Relaxed crystal structures

MgZn2As2 (P-3m1), relaxed in r2SCAN:
{"group": "P-3m1", "cell": {"a": 4.051, "c": 6.688}, "sites": [["Mg", "1a", 0, 0, 0], ["Zn", "2d", "1/3", "2/3", 0.6268], ["As", "2d", "1/3", "2/3", 0.2395]]}

MgCdZnAs2 (P3m1), relaxed in r2SCAN:
{"group": "P3m1", "cell": {"a": 4.15, "c": 7.061}, "sites": [["Mg", "1a", 0, 0, 0], ["Zn", "1b", "1/3", "2/3", 0.6416], ["Cd", "1c", "2/3", "1/3", 0.3585], ["As", "1b", "1/3", "2/3", 0.1901], ["As", "1c", "2/3", "1/3", 0.7405]]}

MgCdZnAs2 (P21/m), relaxed in r2SCAN:
{"group": "P2_1/m", "cell": {"a": 7.304, "b": 4.162, "c": 6.814, "beta": 89.28}, "sites": [["Mg", "2e", 0.7589, 0.25, -0.0012], ["Zn", "2e", 0.0806, 0.25, 0.6214], ["Cd", "2e", 0.4142, 0.25, 0.3623], ["As", "2e", 0.0699, 0.25, 0.2378], ["As", "2e", 0.3925, 0.25, 0.7789]]}

CaCdZnAs2 (P3m1), relaxed in r2SCAN:
{"group": "P3m1", "cell": {"a": 4.281, "c": 7.133}, "sites": [["Ca", "1a", 0, 0, 0], ["Zn", "1b", "1/3", "2/3", 0.6362], ["Cd", "1c", "2/3", "1/3", 0.3697], ["As", "1b", "1/3", "2/3", 0.242], ["As", "1c", "2/3", "1/3", 0.749]]}

Li2Zn5As4 (P-42m), relaxed in r2SCAN:
{"group": "P-42m", "cell": {"a": 5.891, "c": 5.841}, "sites": [["Zn", "1b", 0.5, 0.5, 0.5], ["Zn", "1c", 0, 0, 0.5], ["Zn", "2e", 0.5, 0, 0], ["Zn", "1d", 0.5, 0.5, 0], ["Li", "2f", 0.5, 0, 0.5], ["As", "4n", 0.248, 0.248, 0.2457]]}

Li3Zn3GaAs4 (P-43m), relaxed in r2SCAN:
{"group": "P-43m", "cell": {"a": 5.853}, "sites": [["Ga", "1b", 0.5, 0.5, 0.5], ["Zn", "3d", 0.5, 0, 0], ["Li", "3c", 0, 0.5, 0.5], ["As", "4e", 0.2474, 0.2474, 0.2474]]}

NaLiZn2As2 (I-42d), relaxed in r2SCAN:
{"group": "I-42d", "cell": {"a": 6.093, "c": 12.148}, "sites": [["Li", "4a", 0, 0, 0], ["Na", "4b", 0, 0, 0.5], ["Zn", "8c", 0, 0, 0.2475], ["As", "8d", 0.2358, 0.25, 0.125]]}

MgCdZnAs2 (P42/nmc), relaxed in r2SCAN:
{"group": "P4_2/nmc", "origin": 1, "cell": {"a": 8.766, "c": 12.055}, "sites": [["Cd", "8g", 0, 0.2172, 0.1054], ["Zn", "8g", 0, 0.2721, 0.3812], ["Mg", "8g", 0, 0.2536, 0.6444], ["As", "4c", 0, 0, 0.2563], ["As", "4d", 0, 0.5, 0.2585], ["As", "8f", 0.2647, 0.2647, 0]]}

Mg3CdZn2As4 (P42mc), relaxed in r2SCAN:
{"group": "P4_2mc", "cell": {"a": 8.741, "c": 11.934}, "sites": [["Cd", "4d", 0.2793, 0, 0.606], ["Zn", "4d", 0.2284, 0, 0.883], ["Mg", "4d", 0.2507, 0, 0.1444], ["Mg", "4e", 0.2304, 0.5, 0.8911], ["Zn", "4e", 0.2651, 0.5, 0.6232], ["Mg", "4e", 0.2479, 0.5, 0.3592], ["As", "2c", 0, 0.5, 0.2548], ["As", "2c", 0, 0.5, 0.7537], ["As", "2a", 0, 0, 0.2579], ["As", "2b", 0.5, 0.5, 0.7494], ["As", "8f", 0.2645, 0.239, 0.0008]]}

MgZn2As2 (P42/nmc), relaxed in r2SCAN:
{"group": "P4_2/nmc", "origin": 1, "cell": {"a": 8.364, "c": 12.145}, "sites": [["Zn", "8g", 0, 0.2256, 0.1125], ["Mg", "8g", 0, 0.2804, 0.3747], ["Zn", "8g", 0, 0.2432, 0.6322], ["As", "4c", 0, 0, 0.251], ["As", "4d", 0, 0.5, 0.226], ["As", "8f", 0.2486, 0.2486, 0]]}

Mg2ZnAs2 (P42mc), relaxed in r2SCANh:
{"group": "P4_2mc", "cell": {"a": 8.63, "c": 12.134}, "sites": [["Zn", "4d", 0.2822, 0, 0.605], ["Zn", "4d", 0.2011, 0, 0.8876], ["Mg", "4d", 0.2482, 0, 0.1407], ["Mg", "4e", 0.2261, 0.5, 0.8944], ["Mg", "4e", 0.2708, 0.5, 0.6292], ["Mg", "4e", 0.2319, 0.5, 0.361], ["As", "2c", 0, 0.5, 0.2329], ["As", "2c", 0, 0.5, 0.7513], ["As", "2a", 0, 0, 0.2489], ["As", "2b", 0.5, 0.5, 0.7702], ["As", "8f", 0.2503, 0.2374, 0.0007]]}

Mg7Cd3Zn2As8 (Pmm2), relaxed in r2SCANh:
{"group": "Pmm2", "cell": {"a": 8.795, "b": 8.761, "c": 12.237}, "sites": [["Cd", "2e", 0.2851, 0, 0.605], ["Cd", "2g", 0, 0.2816, 0.1049], ["Cd", "2f", 0.2198, 0.5, 0.8946], ["Zn", "2e", 0.2139, 0, 0.8799], ["Zn", "2g", 0, 0.2153, 0.3809], ["Mg", "2e", 0.2477, 0, 0.1427], ["Mg", "2g", 0, 0.2464, 0.6366], ["Mg", "2h", 0.5, 0.2281, 0.3926], ["Mg", "2f", 0.2694, 0.5, 0.6256], ["Mg", "2h", 0.5, 0.2683, 0.1267], ["Mg", "2f", 0.2413, 0.5, 0.3606], ["Mg", "2h", 0.5, 0.2454, 0.8598], ["As", "1b", 0, 0.5, 0.2507], ["As", "1c", 0.5, 0, 0.7525], ["As", "1b", 0, 0.5, 0.7435], ["As", "1c", 0.5, 0, 0.2506], ["As", "1a", 0, 0, 0.2518], ["As", "1a", 0, 0, 0.7498], ["As", "1d", 0.5, 0.5, 0.7587], ["As", "1d", 0.5, 0.5, 0.2638], ["As", "4i", 0.2596, 0.2318, -0.0032], ["As", "4i", 0.2354, 0.2584, 0.4948]]}

Mg7Cd3Zn2As8 (Pmm2), relaxed in r2SCAN:
{"group": "Pmm2", "cell": {"a": 8.808, "b": 8.771, "c": 12.254}, "sites": [["Cd", "2e", 0.2847, 0, 0.605], ["Cd", "2g", 0, 0.2811, 0.1046], ["Cd", "2f", 0.2194, 0.5, 0.8942], ["Zn", "2e", 0.2145, 0, 0.8795], ["Zn", "2g", 0, 0.2161, 0.3806], ["Mg", "2e", 0.2474, 0, 0.1426], ["Mg", "2g", 0, 0.246, 0.6362], ["Mg", "2h", 0.5, 0.2278, 0.3923], ["Mg", "2f", 0.269, 0.5, 0.6252], ["Mg", "2h", 0.5, 0.2681, 0.1264], ["Mg", "2f", 0.2414, 0.5, 0.3601], ["Mg", "2h", 0.5, 0.2458, 0.8594], ["As", "1b", 0, 0.5, 0.2504], ["As", "1c", 0.5, 0, 0.7524], ["As", "1b", 0, 0.5, 0.7429], ["As", "1c", 0.5, 0, 0.2502], ["As", "1a", 0, 0, 0.2521], ["As", "1a", 0, 0, 0.7501], ["As", "1d", 0.5, 0.5, 0.7579], ["As", "1d", 0.5, 0.5, 0.2633], ["As", "4i", 0.2596, 0.2316, -0.0036], ["As", "4i", 0.2354, 0.2583, 0.4944]]}
